Relaxed structures from a DFT study of the reaction O-Hf(C5H5)(NMe2)2* + iPrOH → O-Hf(C5H5)(NMe2)(OiPr)* + HNMe2 (co-reactant's ligand exchange; following O-H* + HfCp(NMe2)3 → O-Hf(C5H5)(NMe2)2* + HNMe2; the grafted Hf is bonded to one O of the surface) on α-cristobalite SiO2(101) with 4.9 single silanols per nm²

They can include metastable forms and reference structures, such as a clean host or a free molecule. Learned potentials proposed many of the starting structures, and made any amorphous part.

A slab (C12H40HfN2O65Si32), relaxed in r2SCAN+rVV10 with the first 40 atoms held:
152
Lattice="12.8567 0 0 -2.0524 12.6918 0 0 0 30" pbc="T T F"
H 7.08 2.814 6
H 3.353 5.987 6
H -0.375 9.16 6
H 8.755 12.333 6
H 1.73 0.184 6.474
H 10.859 3.357 6.474
H 7.132 6.53 6.474
H 3.405 9.703 6.474
O 5.86 1.102 7.332
O 2.133 4.275 7.332
O 11.262 7.448 7.332
O 7.535 10.621 7.332
Si 6.589 2.542 7.355
Si 2.862 5.715 7.355
Si -0.866 8.888 7.355
Si 8.264 12.061 7.355
Si 2.254 0.294 7.843
O 9.266 0.518 7.774
Si 11.383 3.467 7.843
O 5.539 3.691 7.774
Si 7.656 6.64 7.843
O 1.812 6.864 7.774
Si 3.929 9.813 7.843
O 10.942 10.037 7.774
O 0 2.816 7.898
O 9.129 5.989 7.898
O 5.402 9.162 7.898
O 1.675 12.335 7.898
Si 5.232 0.017 8.345
O 2.383 1.84 8.29
Si 1.505 3.19 8.345
O 11.512 5.013 8.29
Si 10.634 6.363 8.345
O 7.785 8.186 8.29
Si 6.907 9.536 8.345
O 4.058 11.358 8.29
O 7.806 2.577 8.414
O 4.078 5.75 8.414
O 0.351 8.923 8.414
O 9.48 12.096 8.414
Si 9.101 1.721 8.843
O 10.41 2.668 8.867
Si 5.38 4.893 8.855
O 6.681 5.849 8.863
Si 1.65 8.065 8.854
O 2.954 9.018 8.864
Si 10.777 11.238 8.854
O -0.775 12.191 8.865
O 5.216 0.63 9.849
O 1.547 3.826 9.822
O 10.673 7.003 9.824
O 6.979 10.168 9.82
O 8.838 1.159 10.33
O 5.215 4.328 10.362
O 1.46 7.491 10.354
O 10.563 10.672 10.352
O 9.278 5.279 11.222
O 5.509 8.476 11.196
Si 6.299 9.891 11.246
Si 4.629 0.379 11.338
O 0.161 2.141 11.277
Si 0.925 3.57 11.283
Si 10.029 6.714 11.268
O 1.779 11.664 11.335
O -0.119 4.757 11.616
O 8.988 7.895 11.627
O 5.276 11.095 11.553
Si 9.419 1.309 11.828
O 3.637 1.576 11.778
O 10.892 0.665 11.878
Si 5.72 4.526 11.89
Si 1.95 7.681 11.885
Si 11.071 10.838 11.881
O 7.196 3.912 12.119
O 3.432 7.069 12.101
O -0.318 10.201 12.053
Si 12.39 1.076 12.327
O 9.57 2.86 12.275
O 5.83 6.093 12.284
Si 4.974 7.457 12.341
O 2.058 9.23 12.31
O -1.674 12.393 12.317
O 5.842 0.37 12.415
O 2.105 3.624 12.38
Si 8.75 4.251 12.365
O 11.184 6.728 12.398
O 7.441 9.89 12.391
Si 1.207 10.607 12.428
Si 5.114 12.193 12.732
O 8.426 0.513 12.822
Si -0.349 5.873 12.772
O 0.925 6.874 12.846
Si 8.765 9.035 12.756
O 10.033 10.035 12.837
Si 3.403 2.77 12.853
O 4.694 3.754 12.863
O 12.446 1.677 13.833
O 8.982 4.941 13.828
O 5.153 8.193 13.796
O 1.354 11.216 13.898
H 12.124 2.568 13.998
H 4.909 10.447 14.081
O 4.977 11.409 14.148
H 9.893 4.924 14.154
O -0.689 5.161 14.183
H 6.051 8.177 14.157
O 8.432 8.326 14.187
O 3.043 2.288 14.342
H 8.751 7.424 14.303
H 0.024 4.673 14.69
H 3.45 1.56 14.945
H 1.493 0.207 14.98
H 2.165 6.254 14.988
H 10.843 11.907 14.959
H 1.725 3.282 15.131
H 3.064 8.855 15.148
H 3.452 5.049 15.152
H 5.893 0.407 15.304
O 1.071 3.846 15.595
C -1.253 12.338 15.62
C 2.718 5.642 15.704
H 5.543 2.07 15.801
Hf 1.359 11.369 15.865
C 5.416 1.012 16.074
C 2.776 9.351 16.063
N 3.997 0.678 16.191
H 0.309 0.385 16.266
H 4.404 10.849 16.349
H 3.257 6.308 16.381
N -0.572 11.305 16.392
C 1.77 4.745 16.48
H 10.565 10.104 16.484
H 0.098 6.1 16.563
H 0.854 8.36 16.595
C 3.491 10.395 16.702
C 1.616 9.088 16.831
H 5.954 0.846 17.018
H 3.597 2.51 17.148
C -1.52 10.52 17.146
H 2.343 4.135 17.188
C 0.714 5.513 17.247
H 2.32 1.292 17.318
C 3.401 1.439 17.284
H -1.031 9.691 17.654
H 0.063 4.827 17.79
C 1.622 9.963 17.946
C 2.777 10.769 17.864
H 10.821 11.131 17.9
H 1.184 6.191 17.96
H 3.821 1.155 18.26
H 3.059 11.55 18.555
H 0.867 10.026 18.713

A slab (C12H40HfN2O65Si32), relaxed in r2SCAN+rVV10 with the first 40 atoms held:
152
Lattice="12.8567 0 0 -2.0524 12.6918 0 0 0 30" pbc="T T F"
H 7.08 2.814 6
H 3.353 5.987 6
H -0.375 9.16 6
H 8.755 12.333 6
H 1.73 0.184 6.474
H 10.859 3.357 6.474
H 7.132 6.53 6.474
H 3.405 9.703 6.474
O 5.86 1.102 7.332
O 2.133 4.275 7.332
O 11.262 7.448 7.332
O 7.535 10.621 7.332
Si 6.589 2.542 7.355
Si 2.862 5.715 7.355
Si -0.866 8.888 7.355
Si 8.264 12.061 7.355
Si 2.254 0.294 7.843
O 9.266 0.518 7.774
Si 11.383 3.467 7.843
O 5.539 3.691 7.774
Si 7.656 6.64 7.843
O 1.812 6.864 7.774
Si 3.929 9.813 7.843
O 10.942 10.037 7.774
O 0 2.816 7.898
O 9.129 5.989 7.898
O 5.402 9.162 7.898
O 1.675 12.335 7.898
Si 5.232 0.017 8.345
O 2.383 1.84 8.29
Si 1.505 3.19 8.345
O 11.512 5.013 8.29
Si 10.634 6.363 8.345
O 7.785 8.186 8.29
Si 6.907 9.536 8.345
O 4.058 11.358 8.29
O 7.806 2.577 8.414
O 4.078 5.75 8.414
O 0.351 8.923 8.414
O 9.48 12.096 8.414
Si 9.105 1.72 8.847
Si 10.776 11.237 8.849
O 10.409 2.673 8.866
Si 5.379 4.892 8.858
O 6.68 5.849 8.864
Si 1.649 8.065 8.853
O 2.954 9.018 8.864
O -0.775 12.19 8.865
O 5.218 0.627 9.85
O 1.523 3.855 9.812
O 10.67 7.011 9.819
O 6.975 10.171 9.82
O 8.892 1.141 10.337
O 10.55 10.653 10.337
O 5.21 4.333 10.368
O 1.456 7.493 10.353
O 0.177 2.141 11.249
O 9.258 5.315 11.231
O 5.524 8.478 11.205
Si 4.623 0.372 11.334
Si 0.902 3.59 11.273
Si 10.025 6.741 11.265
Si 6.301 9.901 11.25
O 1.777 11.656 11.335
O -0.141 4.762 11.65
O 8.99 7.931 11.615
O 5.274 11.103 11.559
O 3.617 1.563 11.758
Si 9.433 1.33 11.85
Si 5.71 4.519 11.901
Si 1.949 7.682 11.883
Si 11.076 10.835 11.855
O 10.908 0.699 11.998
O -0.321 10.175 12.019
O 7.19 3.926 12.133
O 3.434 7.077 12.089
O 9.559 2.888 12.248
O -1.637 12.397 12.246
Si 12.436 1.089 12.331
O 2.105 3.643 12.348
O 5.806 6.085 12.31
Si 4.973 7.463 12.347
O 2.062 9.23 12.313
O 5.828 0.373 12.418
Si 8.745 4.275 12.371
O 11.187 6.77 12.385
O 7.442 9.913 12.396
Si 1.193 10.595 12.417
Si 5.111 12.209 12.734
O 8.413 0.537 12.821
Si 3.379 2.76 12.823
Si -0.364 5.901 12.79
Si 8.77 9.06 12.754
O 10.035 10.066 12.836
O 4.688 3.717 12.864
O 0.936 6.873 12.851
O 12.504 1.744 13.814
O 8.992 4.952 13.834
O 5.146 8.207 13.799
O 1.298 11.201 13.894
H 0.507 2.038 14.135
H 4.905 10.467 14.082
H 9.899 4.89 14.17
O -0.723 5.264 14.226
H 6.044 8.197 14.158
O 8.444 8.345 14.184
O 4.977 11.428 14.154
O 2.928 2.255 14.291
H 3.242 5.564 14.311
H 8.781 7.45 14.305
H -0.025 4.746 14.7
H 1.367 0.054 14.906
H 3.315 1.523 14.907
H 10.721 11.75 14.908
H 2.878 8.764 15.136
H 1.953 3.591 15.196
H 5.735 0.385 15.319
C 3.332 5.534 15.398
O 1.299 4.202 15.581
C -1.385 12.209 15.561
H 3.979 4.694 15.67
H 1.337 6.227 15.715
H 3.819 6.455 15.725
H 5.363 2.052 15.778
Hf 1.246 11.322 15.861
C 1.971 5.397 16.045
C 5.241 1 16.073
C 2.628 9.274 16.056
H 0.164 0.271 16.181
N 3.824 0.649 16.179
H 4.284 10.756 16.266
N -0.691 11.214 16.367
H 10.48 9.966 16.484
H 0.703 8.327 16.662
C 3.374 10.321 16.651
C 1.486 9.044 16.862
H 5.769 0.86 17.026
H 3.295 2.502 17.049
C -1.629 10.433 17.138
C 3.193 1.426 17.243
H 2.128 1.199 17.31
C 2.032 5.391 17.56
H -1.123 9.644 17.691
C 2.698 10.73 17.825
H 2.686 4.591 17.916
H 2.422 6.343 17.926
H 10.684 11.061 17.857
H 1.038 5.236 17.982
C 1.535 9.943 17.956
H 3.653 1.225 18.221
H 3.011 11.519 18.493
H 0.801 10.03 18.742

A slab (C12H40HfN2O65Si32), relaxed in r2SCAN+rVV10 with the first 40 atoms held:
152
Lattice="12.8567 0 0 -2.0524 12.6918 0 0 0 30" pbc="T T F"
H 7.08 2.814 6
H 3.353 5.987 6
H -0.375 9.16 6
H 8.755 12.333 6
H 1.73 0.184 6.474
H 10.859 3.357 6.474
H 7.132 6.53 6.474
H 3.405 9.703 6.474
O 5.86 1.102 7.332
O 2.133 4.275 7.332
O 11.262 7.448 7.332
O 7.535 10.621 7.332
Si 6.589 2.542 7.355
Si 2.862 5.715 7.355
Si -0.866 8.888 7.355
Si 8.264 12.061 7.355
Si 2.254 0.294 7.843
O 9.266 0.518 7.774
Si 11.383 3.467 7.843
O 5.539 3.691 7.774
Si 7.656 6.64 7.843
O 1.812 6.864 7.774
Si 3.929 9.813 7.843
O 10.942 10.037 7.774
O 0 2.816 7.898
O 9.129 5.989 7.898
O 5.402 9.162 7.898
O 1.675 12.335 7.898
Si 5.232 0.017 8.345
O 2.383 1.84 8.29
Si 1.505 3.19 8.345
O 11.512 5.013 8.29
Si 10.634 6.363 8.345
O 7.785 8.186 8.29
Si 6.907 9.536 8.345
O 4.058 11.358 8.29
O 7.806 2.577 8.414
O 4.078 5.75 8.414
O 0.351 8.923 8.414
O 9.48 12.096 8.414
Si 9.101 1.721 8.844
Si 10.777 11.239 8.85
O 10.41 2.668 8.867
Si 5.379 4.894 8.855
O 6.681 5.849 8.865
Si 1.645 8.064 8.852
O 2.955 9.012 8.867
O -0.773 12.19 8.865
O 1.568 3.837 9.816
O 10.68 6.999 9.826
O 6.993 10.139 9.834
O 5.228 0.621 9.855
O 8.842 1.16 10.333
O 1.41 7.487 10.344
O 10.548 10.675 10.343
O 5.211 4.339 10.366
O 0.211 2.095 11.217
O 9.319 5.252 11.221
O 5.554 8.443 11.238
Si 4.675 0.32 11.348
Si 0.96 3.53 11.273
Si 10.065 6.69 11.28
Si 6.362 9.851 11.282
O 1.876 11.578 11.325
O -0.101 4.688 11.639
O 5.337 11.052 11.599
O 9.024 7.857 11.672
O 10.924 0.655 11.843
Si 9.447 1.295 11.824
O 3.64 1.47 11.819
Si 5.727 4.489 11.894
Si 1.949 7.624 11.861
Si 11.102 10.831 11.854
O 3.435 6.993 11.96
O -0.287 10.176 11.953
O 7.217 3.9 12.083
Si 12.425 1.06 12.288
O 9.592 2.842 12.287
Si 4.949 7.414 12.323
O 2.06 9.158 12.343
O -1.632 12.382 12.305
O 5.892 0.336 12.419
O 2.148 3.566 12.362
Si 8.767 4.233 12.357
O 5.797 6.042 12.365
O 11.235 6.685 12.393
O 7.505 9.837 12.42
Si 1.224 10.551 12.4
O 8.475 0.49 12.829
O 4.731 3.658 12.848
Si -0.318 5.814 12.787
Si 8.845 9.008 12.804
O 10.09 10.039 12.835
Si 5.165 12.167 12.759
Si 3.425 2.695 12.856
O 0.979 6.788 12.856
O 12.471 1.714 13.774
O 8.955 4.928 13.823
O 5.049 8.214 13.751
H 12.108 2.598 13.894
O 1.283 11.182 13.867
H 5.092 10.439 14.125
H 9.857 4.938 14.172
O -0.655 5.108 14.202
O 5.015 11.4 14.184
H 3.279 5.59 14.339
H 8.618 7.379 14.295
O 8.706 8.337 14.273
O 3.065 2.267 14.365
H 5.02 7.689 14.555
H 0.097 4.685 14.709
H 3.375 1.484 14.931
H 2.615 8.656 14.944
H 10.68 11.908 14.883
H 1.356 0.164 14.974
H 1.958 3.494 15.2
H 5.75 0.199 15.418
C 3.381 5.474 15.42
O 1.332 4.147 15.574
H 4.023 4.612 15.618
C -1.419 12.287 15.575
H 1.395 6.157 15.796
H 3.867 6.361 15.837
Hf 1.163 11.249 15.835
H 5.42 1.875 15.874
C 2.419 9.107 15.906
C 2.025 5.307 16.078
H 0.151 0.317 16.247
N 3.834 0.52 16.247
C 5.261 0.827 16.164
H 4.152 10.492 16.174
H 10.361 9.983 16.294
N -0.782 11.203 16.313
H 0.444 8.246 16.472
C 3.227 10.079 16.548
C 1.271 8.9 16.707
C 11.088 10.403 17.001
H 5.768 0.671 17.127
H 3.344 2.383 17.112
C 3.212 1.31 17.303
H 2.142 1.111 17.362
H -1.302 9.578 17.537
C 2.112 5.246 17.591
C 2.581 10.463 17.748
H 10.528 11.009 17.727
C 1.375 9.736 17.847
H 2.789 4.451 17.911
H 1.127 5.053 18.018
H 2.481 6.196 17.985
H 3.659 1.096 18.286
H 2.942 11.197 18.454
H 0.65 9.825 18.64

A slab (C12H40HfN2O65Si32), relaxed in r2SCAN+rVV10 with the first 40 atoms held:
152
Lattice="12.8567 0 0 -2.0524 12.6918 0 0 0 30" pbc="T T F"
H 7.08 2.814 6
H 3.353 5.987 6
H -0.375 9.16 6
H 8.755 12.333 6
H 1.73 0.184 6.474
H 10.859 3.357 6.474
H 7.132 6.53 6.474
H 3.405 9.703 6.474
O 5.86 1.102 7.332
O 2.133 4.275 7.332
O 11.262 7.448 7.332
O 7.535 10.621 7.332
Si 6.589 2.542 7.355
Si 2.862 5.715 7.355
Si -0.866 8.888 7.355
Si 8.264 12.061 7.355
Si 2.254 0.294 7.843
O 9.266 0.518 7.774
Si 11.383 3.467 7.843
O 5.539 3.691 7.774
Si 7.656 6.64 7.843
O 1.812 6.864 7.774
Si 3.929 9.813 7.843
O 10.942 10.037 7.774
O 0 2.816 7.898
O 9.129 5.989 7.898
O 5.402 9.162 7.898
O 1.675 12.335 7.898
Si 5.232 0.017 8.345
O 2.383 1.84 8.29
Si 1.505 3.19 8.345
O 11.512 5.013 8.29
Si 10.634 6.363 8.345
O 7.785 8.186 8.29
Si 6.907 9.536 8.345
O 4.058 11.358 8.29
O 7.806 2.577 8.414
O 4.078 5.75 8.414
O 0.351 8.923 8.414
O 9.48 12.096 8.414
Si 9.099 1.719 8.843
O 10.409 2.666 8.867
Si 5.381 4.893 8.856
O 6.681 5.85 8.864
Si 1.65 8.066 8.851
O 2.954 9.019 8.864
Si 10.776 11.237 8.853
O -0.776 12.192 8.865
O 5.224 0.638 9.846
O 1.519 3.798 9.841
O 10.675 7.022 9.813
O 6.995 10.177 9.814
O 8.819 1.142 10.319
O 10.567 10.655 10.345
O 5.225 4.333 10.368
O 1.469 7.487 10.35
O 9.337 5.28 11.227
O 5.539 8.477 11.179
Si 6.318 9.897 11.238
Si 4.645 0.388 11.336
Si 0.942 3.58 11.331
Si 10.047 6.734 11.263
O 1.771 11.689 11.326
O 0.193 2.153 11.419
O 5.284 11.093 11.541
O 8.979 7.889 11.626
O -0.079 4.783 11.681
O 10.897 0.622 11.805
Si 9.432 1.288 11.806
O 3.666 1.593 11.788
Si 5.758 4.535 11.888
Si 1.982 7.702 11.87
Si 11.084 10.826 11.87
O -0.302 10.187 12.034
O 7.237 3.932 12.105
O 3.46 7.081 12.082
O 9.59 2.84 12.23
O 5.857 6.102 12.282
Si 5.001 7.466 12.328
O 2.103 9.258 12.265
O -1.664 12.378 12.301
O 5.856 0.363 12.415
Si 12.353 1.04 12.374
O 2.158 3.655 12.395
Si 8.798 4.239 12.354
O 11.221 6.803 12.369
O 7.456 9.901 12.387
Si 1.218 10.61 12.403
Si 5.132 12.187 12.725
O 8.444 0.502 12.816
Si -0.326 5.949 12.782
Si 8.773 9.036 12.752
O 10.053 10.018 12.834
Si 3.45 2.79 12.855
O 4.749 3.756 12.878
O 0.961 6.928 12.857
O 9.043 4.908 13.824
O 5.178 8.212 13.778
O 12.139 1.554 13.879
O 1.36 11.199 13.885
H 4.927 10.429 14.049
H 9.963 4.895 14.129
H 6.076 8.196 14.14
O 4.992 11.39 14.135
O -0.695 5.323 14.229
O 8.43 8.332 14.185
H 8.765 7.437 14.313
H -0.137 2.178 14.36
O 3.081 2.295 14.352
H -0.097 4.622 14.574
H 3.468 1.546 14.923
H 1.477 0.154 14.962
H 1.676 3.063 15.042
H 10.822 11.861 14.965
H 2.943 8.693 15.085
H 5.882 0.372 15.239
O 0.75 3.317 15.268
C -1.262 12.289 15.613
H 5.537 2.014 15.805
Hf 1.369 11.29 15.85
C 5.429 0.947 16.045
C 2.698 9.2 16.007
N 4.02 0.587 16.206
H 4.389 10.637 16.249
H 0.303 0.331 16.272
N -0.571 11.259 16.377
H 11.45 2.583 16.53
H 10.566 10.056 16.479
H 11.494 4.355 16.55
H 0.75 8.289 16.584
C 3.469 10.216 16.624
C 0.574 3.42 16.701
H 0.876 5.548 16.761
C 1.548 8.984 16.803
H 6.004 0.754 16.962
C 11.941 3.452 16.97
H 2.362 4.61 16.963
C -1.518 10.477 17.136
H 3.469 2.383 17.184
H 1.002 2.519 17.151
C 1.3 4.649 17.213
C 3.458 1.295 17.348
H 2.428 0.98 17.524
H -1.028 9.653 17.652
C 2.801 10.619 17.804
C 1.617 9.86 17.916
H 10.823 11.094 17.887
H 11.758 3.448 18.045
H 4.031 1.103 18.267
H 1.207 4.727 18.298
H 3.133 11.387 18.487
H 0.884 9.953 18.702

A slab (C9H32HfN2O64Si32), relaxed in r2SCAN+rVV10 with the first 40 atoms held:
140
Lattice="12.8567 0 0 -2.0524 12.6918 0 0 0 30" pbc="T T F"
H 7.08 2.814 6
H 3.353 5.987 6
H -0.375 9.16 6
H 8.755 12.333 6
H 1.73 0.184 6.474
H 10.859 3.357 6.474
H 7.132 6.53 6.474
H 3.405 9.703 6.474
O 5.86 1.102 7.332
O 2.133 4.275 7.332
O 11.262 7.448 7.332
O 7.535 10.621 7.332
Si 6.589 2.542 7.355
Si 2.862 5.715 7.355
Si -0.866 8.888 7.355
Si 8.264 12.061 7.355
Si 2.254 0.294 7.843
O 9.266 0.518 7.774
Si 11.383 3.467 7.843
O 5.539 3.691 7.774
Si 7.656 6.64 7.843
O 1.812 6.864 7.774
Si 3.929 9.813 7.843
O 10.942 10.037 7.774
O 0 2.816 7.898
O 9.129 5.989 7.898
O 5.402 9.162 7.898
O 1.675 12.335 7.898
Si 5.232 0.017 8.345
O 2.383 1.84 8.29
Si 1.505 3.19 8.345
O 11.512 5.013 8.29
Si 10.634 6.363 8.345
O 7.785 8.186 8.29
Si 6.907 9.536 8.345
O 4.058 11.358 8.29
O 7.806 2.577 8.414
O 4.078 5.75 8.414
O 0.351 8.923 8.414
O 9.48 12.096 8.414
Si 9.108 1.721 8.851
O 10.408 2.678 8.864
Si 5.376 4.891 8.861
O 6.68 5.845 8.864
Si 1.649 8.064 8.854
O 2.954 9.017 8.865
Si 10.777 11.239 8.85
O -0.774 12.19 8.865
O 5.221 0.62 9.849
O 1.537 3.873 9.798
O 10.663 7.005 9.824
O 6.956 10.166 9.824
O 10.547 10.671 10.344
O 8.936 1.155 10.354
O 5.186 4.336 10.371
O 1.442 7.492 10.352
O 0.139 2.146 11.172
Si 0.878 3.59 11.232
O 9.18 5.355 11.228
O 5.472 8.508 11.225
Si 4.603 0.393 11.328
Si 9.988 6.759 11.261
Si 6.269 9.921 11.255
O 1.753 11.677 11.352
O -0.185 4.758 11.579
O 8.985 7.976 11.601
O 5.263 11.143 11.556
O 3.607 1.609 11.699
Si 9.422 1.38 11.883
Si 5.649 4.534 11.914
Si 1.91 7.682 11.89
Si 11.055 10.866 11.868
O 10.904 0.796 12.132
O 3.392 7.082 12.112
O -0.347 10.208 12.053
O 7.128 3.934 12.156
Si 12.461 1.146 12.338
O 9.515 2.947 12.263
O 2.044 3.642 12.338
O 5.767 6.103 12.301
O 2.018 9.232 12.313
O -1.658 12.431 12.255
O 5.801 0.401 12.422
Si 8.674 4.319 12.374
O 11.143 6.753 12.395
Si 4.929 7.479 12.36
O 7.412 9.93 12.399
Si 1.176 10.612 12.436
Si -0.399 5.872 12.735
Si 5.089 12.244 12.736
O 8.384 0.583 12.826
Si 3.325 2.761 12.809
O 0.876 6.864 12.833
Si 8.747 9.089 12.753
O 10 10.108 12.842
O 4.615 3.748 12.879
O -0.139 1.891 13.77
O 8.911 5.017 13.832
O 5.103 8.211 13.816
O 1.309 11.206 13.913
H 0.796 1.966 14.034
O -0.738 5.13 14.147
H 4.86 10.509 14.097
O 2.827 2.162 14.216
H -0.442 4.214 14.232
H 9.822 4.976 14.158
H 5.997 8.2 14.184
O 8.437 8.354 14.175
O 4.965 11.467 14.158
H 8.726 7.439 14.264
H 1.344 0.026 14.921
H 3.248 1.493 14.861
H 10.712 11.698 14.909
H 2.988 8.812 15.199
H 5.69 0.433 15.334
C -1.403 12.165 15.568
H 5.271 2.098 15.759
Hf 1.249 11.328 15.885
C 5.181 1.05 16.076
C 2.699 9.326 16.105
H 0.133 0.216 16.191
N 3.776 0.66 16.196
H 4.295 10.869 16.332
N -0.695 11.177 16.369
H 10.495 9.902 16.471
H 0.813 8.298 16.688
C 3.396 10.404 16.706
C 1.556 9.055 16.893
H 5.716 0.946 17.031
H 3.16 2.522 16.989
C -1.621 10.373 17.131
C 3.117 1.452 17.231
H 2.068 1.168 17.323
H -1.102 9.584 17.672
C 2.687 10.791 17.868
H 10.682 10.982 17.858
C 1.552 9.961 17.983
H 3.596 1.314 18.211
H 2.958 11.596 18.536
H 0.805 10.023 18.759

A slab (C10H33HfNO65Si32), relaxed in r2SCAN+rVV10 with the first 40 atoms held:
142
Lattice="12.8567 0 0 -2.0524 12.6918 0 0 0 30" pbc="T T F"
H 7.08 2.814 6
H 3.353 5.987 6
H -0.375 9.16 6
H 8.755 12.333 6
H 1.73 0.184 6.474
H 10.859 3.357 6.474
H 7.132 6.53 6.474
H 3.405 9.703 6.474
O 5.86 1.102 7.332
O 2.133 4.275 7.332
O 11.262 7.448 7.332
O 7.535 10.621 7.332
Si 6.589 2.542 7.355
Si 2.862 5.715 7.355
Si -0.866 8.888 7.355
Si 8.264 12.061 7.355
Si 2.254 0.294 7.843
O 9.266 0.518 7.774
Si 11.383 3.467 7.843
O 5.539 3.691 7.774
Si 7.656 6.64 7.843
O 1.812 6.864 7.774
Si 3.929 9.813 7.843
O 10.942 10.037 7.774
O 0 2.816 7.898
O 9.129 5.989 7.898
O 5.402 9.162 7.898
O 1.675 12.335 7.898
Si 5.232 0.017 8.345
O 2.383 1.84 8.29
Si 1.505 3.19 8.345
O 11.512 5.013 8.29
Si 10.634 6.363 8.345
O 7.785 8.186 8.29
Si 6.907 9.536 8.345
O 4.058 11.358 8.29
O 7.806 2.577 8.414
O 4.078 5.75 8.414
O 0.351 8.923 8.414
O 9.48 12.096 8.414
Si 10.775 11.237 8.849
Si 9.108 1.719 8.855
O 10.407 2.678 8.864
Si 5.378 4.893 8.855
O 6.681 5.848 8.864
Si 1.65 8.065 8.852
O 2.953 9.019 8.864
O -0.775 12.189 8.865
O 5.23 0.641 9.839
O 1.515 3.842 9.814
O 10.666 7.008 9.822
O 6.948 10.179 9.82
O 1.458 7.484 10.348
O 10.534 10.655 10.335
O 8.947 1.151 10.36
O 5.198 4.337 10.363
O 9.209 5.344 11.232
O 5.462 8.533 11.222
Si 4.588 0.418 11.308
O 0.107 2.161 11.265
Si 0.862 3.594 11.262
Si 9.992 6.762 11.26
Si 6.264 9.941 11.253
O 1.725 11.709 11.297
O -0.175 4.789 11.596
O 8.965 7.962 11.591
O 5.258 11.16 11.569
O 3.606 1.651 11.67
Si 9.419 1.366 11.897
Si 5.675 4.559 11.897
Si 1.928 7.705 11.883
Si 11.054 10.839 11.855
O -0.342 10.182 12.014
O 3.403 7.096 12.132
O 10.892 0.768 12.17
O 7.145 3.947 12.153
O -1.657 12.4 12.242
O 9.523 2.935 12.27
O 5.795 6.129 12.27
O 2.044 9.265 12.264
O 5.772 0.415 12.415
Si 12.454 1.104 12.394
O 2.042 3.665 12.356
Si 8.695 4.313 12.377
O 11.143 6.779 12.398
Si 4.943 7.497 12.36
O 7.416 9.943 12.39
Si 1.174 10.629 12.381
Si -0.39 5.914 12.742
Si 8.737 9.08 12.743
Si 5.055 12.256 12.747
O 8.355 0.593 12.837
Si 3.345 2.806 12.782
O 0.882 6.909 12.833
O 10.011 10.072 12.834
O 4.632 3.79 12.862
O 8.929 5.007 13.838
O 5.142 8.214 13.819
O 1.294 11.242 13.845
O -0.13 1.749 13.865
H 4.862 10.525 14.132
H 0.781 1.668 14.194
O 2.929 2.207 14.219
H 9.84 4.971 14.164
O -0.733 5.197 14.166
H 6.046 8.204 14.164
O 8.397 8.345 14.159
O 4.882 11.49 14.17
H -0.311 4.35 14.348
H 8.715 7.442 14.268
H 3.539 1.657 14.759
H 5.986 1.937 14.98
H 3.077 8.988 15.21
H -1.203 10.77 15.165
H 10.566 12.143 15.372
Hf 1.524 11.74 15.732
O 4.561 0.723 15.786
C -1.477 11.58 15.849
C 5.636 1.646 15.981
H 0.555 8.764 16.089
C 2.66 9.493 16.069
N -0.339 12.437 16.125
H 7.16 0.134 16.185
H 4.284 3.332 16.156
C 1.327 9.376 16.534
H 0.552 1.429 16.633
C 6.777 0.992 16.733
C 5.11 2.876 16.702
H 5.904 3.617 16.802
H 4.362 10.72 16.804
H 10.974 11.123 16.766
H 7.589 1.709 16.865
C 3.337 10.401 16.91
C 1.374 0.819 17.033
H 2.233 1.474 17.192
H 6.441 0.67 17.723
H 4.764 2.603 17.702
C 1.182 10.207 17.671
C 2.423 10.851 17.897
H 1.043 0.441 18.014
H 0.281 10.341 18.249
H 2.635 11.559 18.684
